Relaxed structures: P63mc InN(10-10) on Fm-3m KH(100)

5 cells of InN(10-10) on 6 of KH(100), with [0001] along [001]; the film is strained by −1.7% and −4.7% in the plane and +3.1% along its normal. The learned potential PET-MAD placed the film on the substrate, for up to three pairs of terminations. DFT then relaxed up to 6 Å on each side of the interface, with the rest of the substrate held and the rest of the film rigid, and the same atoms of each slab alone.

The interface (42 H, 80 In, 42 K and 80 N atoms), relaxed in r2SCAN+rVV10:
244
Lattice="3.9764 3.9764 0 -11.9292 11.9292 0 0 0 56" pbc="T T F"
K 0 0 6.628
K -3.977 3.976 6.628
K 0 3.976 6.628
K -7.953 7.953 6.628
K -3.977 7.953 6.628
K -7.953 11.929 6.628
H 1.983 1.987 6.675
H -1.993 5.963 6.675
H 1.983 5.963 6.675
H -5.97 9.94 6.675
H -1.993 9.94 6.675
H -5.97 13.916 6.675
H -0.002 0.004 9.439
K -1.979 1.996 9.442
K 1.997 1.996 9.442
H -3.978 3.98 9.439
H -0.002 3.98 9.439
K -5.955 5.973 9.442
K -1.979 5.973 9.442
H -7.954 7.957 9.439
H -3.978 7.957 9.439
K -9.932 9.949 9.442
K -5.955 9.949 9.442
H -7.954 11.933 9.439
K 0 0 12.249
H -1.988 1.988 12.249
H 1.988 1.988 12.249
K -3.976 3.976 12.249
K 0 3.976 12.249
H -5.965 5.965 12.249
H -1.988 5.965 12.249
K -7.953 7.953 12.249
K -3.976 7.953 12.249
H -9.941 9.941 12.249
H -5.965 9.941 12.249
K -7.953 11.929 12.249
H 0 0 15.061
K -1.988 1.988 15.061
K 1.988 1.988 15.061
H -3.976 3.976 15.061
H 0 3.976 15.061
K -5.965 5.965 15.061
K -1.988 5.965 15.061
H -7.953 7.953 15.061
H -3.976 7.953 15.061
K -9.941 9.941 15.061
K -5.965 9.941 15.061
H -7.953 11.929 15.061
K 0 0 17.873
H -1.988 1.988 17.873
H 1.988 1.988 17.873
K -3.976 3.976 17.873
K 0 3.976 17.873
H -5.965 5.965 17.873
H -1.988 5.965 17.873
K -7.953 7.953 17.873
K -3.976 7.953 17.873
H -9.941 9.941 17.873
H -5.965 9.941 17.873
K -7.953 11.929 17.873
H -0.063 3.864 20.549
K 2.002 5.759 20.589
K -1.871 5.942 20.613
K -9.867 13.83 20.586
H -7.918 15.859 20.557
K -2.034 9.798 20.732
K -5.887 9.96 20.748
H -7.931 11.703 20.749
H -3.858 4.023 20.812
H -4.062 7.836 20.847
H -7.828 7.933 20.84
K -6.094 13.828 20.811
H 1.878 2.052 23.012
H -1.334 5.903 23.115
K -0.169 3.569 23.356
K -3.68 6.647 23.767
K -8.463 11.401 23.814
K -3.347 3.438 23.863
K 0.207 0.41 24.04
K -6.904 8.015 24.022
H -5.48 11.545 24.24
H -2.845 9.208 24.303
H 1.639 4.949 24.439
H -7.397 13.828 24.436
N -0.143 2.651 25.955
N -2.647 4.966 25.969
N -4.952 7.437 25.961
N -7.324 9.797 25.955
N -9.673 12.2 26.023
In 1.357 4.135 26.124
In -3.443 8.931 26.083
In -5.815 11.293 26.061
In -8.141 13.66 26.116
In -1.209 6.352 26.479
In -1.775 3.338 27.121
N 3.103 3.49 27.136
In -4.262 5.797 27.135
In -8.939 10.543 27.131
N -4.079 10.639 27.145
In 0.66 1.053 27.157
N 0.66 5.832 27.231
In -6.552 8.223 27.168
N -1.762 8.224 27.206
N -6.446 12.967 27.216
N 1.098 1.48 29.219
In 2.632 2.974 29.194
N -1.32 3.839 29.186
N -3.709 6.216 29.187
N -6.066 8.627 29.215
In -4.564 10.153 29.195
N -8.458 10.996 29.204
In -6.941 12.503 29.229
In 0.216 5.327 29.29
In -2.217 7.751 29.277
In -0.568 2.186 30.324
In -2.975 4.563 30.32
N 1.908 4.631 30.344
In -5.357 6.963 30.328
N -0.52 7.027 30.342
In -7.741 9.347 30.327
N -2.907 9.437 30.343
In -10.111 11.726 30.319
N -5.266 11.796 30.349
N -7.654 14.188 30.341
N -0.109 2.653 32.362
In 1.407 4.169 32.375
N -2.495 5.039 32.362
In -0.979 6.555 32.375
N -4.881 7.425 32.362
In -3.364 8.941 32.375
N -7.267 9.811 32.362
In -5.75 11.327 32.375
N -9.653 12.197 32.362
In -8.136 13.712 32.375
In 0.612 0.988 33.488
In -1.773 3.374 33.488
N 3.072 3.449 33.501
In -4.159 5.76 33.488
N 0.687 5.835 33.501
In -6.545 8.146 33.488
N -1.699 8.221 33.501
In -8.931 10.531 33.488
N -4.085 10.607 33.501
N -6.471 12.993 33.501
N 1.084 1.46 35.524
In 2.6 2.976 35.538
N -1.302 3.846 35.524
In 0.214 5.362 35.538
N -3.688 6.232 35.524
In -2.171 7.748 35.538
N -6.074 8.618 35.524
In -4.557 10.134 35.538
N -8.46 11.004 35.524
In -6.943 12.52 35.538
In -0.58 2.181 36.65
In -2.966 4.567 36.65
N 1.88 4.642 36.663
In -5.352 6.953 36.65
N -0.506 7.028 36.663
In -7.738 9.339 36.65
N -2.892 9.414 36.663
In -10.124 11.724 36.65
N -5.278 11.8 36.663
N -7.664 14.186 36.663
N -0.109 2.653 38.686
In 1.407 4.169 38.7
N -2.495 5.039 38.686
In -0.979 6.555 38.7
N -4.881 7.425 38.686
In -3.364 8.941 38.7
N -7.267 9.811 38.686
In -5.75 11.327 38.7
N -9.653 12.197 38.686
In -8.136 13.712 38.7
In 0.612 0.988 39.812
In -1.773 3.374 39.812
N 3.072 3.449 39.825
In -4.159 5.76 39.812
N 0.687 5.835 39.825
In -6.545 8.146 39.812
N -1.699 8.221 39.825
In -8.931 10.531 39.812
N -4.085 10.607 39.825
N -6.471 12.993 39.825
N 1.084 1.46 41.848
N -1.302 3.846 41.848
N -3.688 6.232 41.848
N -6.074 8.618 41.848
N -8.46 11.004 41.848
In 2.6 2.976 41.862
In 0.214 5.362 41.862
In -2.171 7.748 41.862
In -4.557 10.134 41.862
In -6.943 12.52 41.862
In -0.58 2.181 42.974
In -2.966 4.567 42.974
N 1.88 4.642 42.987
In -5.352 6.953 42.974
N -0.506 7.028 42.987
In -7.738 9.339 42.974
N -2.892 9.414 42.987
In -10.124 11.724 42.974
N -5.278 11.8 42.987
N -7.664 14.186 42.987
N -0.094 2.66 45.003
In 1.422 4.179 45.035
N -2.48 5.046 45.003
In -0.964 6.565 45.035
N -4.866 7.432 45.003
In -3.35 8.95 45.035
N -7.252 9.818 45.003
In -5.735 11.336 45.035
N -9.638 12.204 45.003
In -8.121 13.722 45.035
In 0.604 0.972 46.076
In -1.782 3.358 46.076
In -4.168 5.744 46.076
In -6.554 8.13 46.076
In -8.94 10.516 46.076
N 3.07 3.44 46.166
N 0.684 5.826 46.166
N -1.702 8.212 46.166
N -4.087 10.598 46.166
N -6.473 12.984 46.166
N 1.105 1.467 48.152
N -1.281 3.853 48.152
N -3.667 6.239 48.152
N -6.053 8.625 48.152
N -8.439 11.011 48.152
In 2.606 2.973 48.267
In 0.22 5.359 48.267
In -2.166 7.745 48.267
In -4.552 10.131 48.267
In -6.938 12.517 48.267
In -0.718 2.029 49.012
In -3.104 4.414 49.012
In -5.49 6.8 49.012
In -7.876 9.186 49.012
In -10.262 11.572 49.012
N 1.843 4.597 49.356
N -0.543 6.983 49.356
N -2.929 9.369 49.356
N -5.315 11.754 49.356
N -7.7 14.14 49.356

The strained slab of P63mc InN(10-10) alone (80 In and 80 N atoms), relaxed in r2SCAN+rVV10:
160
Lattice="3.9764 3.9764 0 -11.9292 11.9292 0 0 0 38.4" pbc="T T F"
N -0.1 2.51 7.52
N -2.486 4.896 7.52
N -4.872 7.282 7.52
N -7.258 9.667 7.52
N -9.644 12.053 7.52
In 1.322 3.93 7.828
In -1.064 6.316 7.829
In -3.45 8.702 7.828
In -5.836 11.088 7.829
In -8.222 13.473 7.828
In 0.663 0.887 8.609
In -1.723 3.273 8.61
In -4.109 5.659 8.61
In -6.494 8.045 8.61
In -8.88 10.431 8.609
N 3.136 3.359 8.722
N 0.75 5.745 8.722
N -1.636 8.13 8.722
N -4.022 10.516 8.722
N -6.407 12.902 8.722
N 1.126 1.353 10.714
N -1.26 3.739 10.714
N -3.646 6.125 10.714
N -6.032 8.51 10.714
N -8.417 10.896 10.714
In 2.635 2.861 10.787
In 0.249 5.247 10.787
In -2.137 7.633 10.787
In -4.522 10.019 10.787
In -6.908 12.405 10.787
In -0.525 2.088 11.838
In -2.911 4.474 11.838
In -5.297 6.86 11.838
In -7.682 9.245 11.838
In -10.068 11.631 11.838
N 1.935 4.547 11.872
N -0.451 6.933 11.872
N -2.837 9.319 11.872
N -5.223 11.704 11.872
N -7.608 14.09 11.872
N -0.064 2.554 13.887
In 1.453 4.069 13.901
N -2.45 4.94 13.887
In -0.933 6.455 13.901
N -4.835 7.325 13.887
In -3.319 8.841 13.901
N -7.221 9.711 13.887
In -5.705 11.227 13.901
N -9.607 12.097 13.887
In -8.091 13.613 13.901
In 0.658 0.889 15.013
In -1.728 3.275 15.013
N 3.118 3.35 15.026
In -4.114 5.66 15.013
N 0.732 5.736 15.026
In -6.499 8.046 15.013
N -1.654 8.121 15.026
In -8.885 10.432 15.013
N -4.039 10.507 15.026
N -6.425 12.893 15.026
N 1.129 1.361 17.049
N -1.257 3.747 17.049
N -3.642 6.133 17.049
N -6.028 8.518 17.049
N -8.414 10.904 17.049
In 2.646 2.877 17.063
In 0.26 5.262 17.063
In -2.126 7.648 17.063
In -4.512 10.034 17.063
In -6.898 12.42 17.063
In -0.535 2.082 18.175
In -2.921 4.467 18.175
N 1.925 4.543 18.188
In -5.307 6.853 18.175
N -0.461 6.928 18.188
In -7.692 9.239 18.175
N -2.847 9.314 18.188
In -10.078 11.625 18.175
N -5.232 11.7 18.188
N -7.618 14.086 18.188
N -0.064 2.554 20.211
In 1.453 4.069 20.225
N -2.45 4.94 20.211
In -0.933 6.455 20.225
N -4.835 7.325 20.211
In -3.319 8.841 20.225
N -7.221 9.711 20.211
In -5.705 11.227 20.225
N -9.607 12.097 20.211
In -8.091 13.613 20.225
In 0.658 0.889 21.338
In -1.728 3.275 21.338
In -4.114 5.66 21.338
In -6.499 8.046 21.338
In -8.885 10.432 21.338
N 3.118 3.35 21.35
N 0.732 5.736 21.35
N -1.654 8.121 21.35
N -4.039 10.507 21.35
N -6.425 12.893 21.35
N 1.129 1.361 23.373
In 2.646 2.877 23.387
N -1.257 3.747 23.373
In 0.26 5.262 23.387
N -3.642 6.133 23.373
In -2.126 7.648 23.387
N -6.028 8.518 23.373
In -4.512 10.034 23.387
N -8.414 10.904 23.373
In -6.898 12.42 23.387
In -0.535 2.082 24.5
In -2.921 4.467 24.5
N 1.925 4.543 24.512
In -5.307 6.853 24.5
N -0.461 6.928 24.512
In -7.692 9.239 24.5
N -2.847 9.314 24.512
In -10.078 11.625 24.5
N -5.232 11.7 24.512
N -7.618 14.086 24.512
N -0.049 2.561 26.529
N -2.435 4.947 26.529
N -4.821 7.333 26.529
N -7.206 9.718 26.529
N -9.592 12.104 26.529
In 1.468 4.079 26.56
In -0.918 6.465 26.56
In -3.304 8.851 26.56
In -5.69 11.237 26.56
In -8.076 13.623 26.56
In 0.649 0.873 27.602
In -1.737 3.259 27.602
In -4.122 5.644 27.602
In -6.508 8.03 27.602
In -8.894 10.416 27.602
N 3.115 3.341 27.691
N 0.73 5.727 27.691
N -1.656 8.113 27.691
N -4.042 10.498 27.691
N -6.428 12.884 27.691
N 1.15 1.368 29.678
N -1.236 3.754 29.678
N -3.622 6.14 29.678
N -6.008 8.525 29.678
N -8.393 10.911 29.678
In 2.651 2.874 29.793
In 0.265 5.26 29.793
In -2.121 7.645 29.793
In -4.506 10.031 29.793
In -6.892 12.417 29.793
In -0.673 1.929 30.538
In -3.059 4.315 30.538
In -5.445 6.701 30.538
In -7.83 9.087 30.538
In -10.216 11.472 30.538
N 1.888 4.497 30.881
N -0.497 6.883 30.881
N -2.883 9.269 30.881
N -5.269 11.655 30.881
N -7.655 14.041 30.881
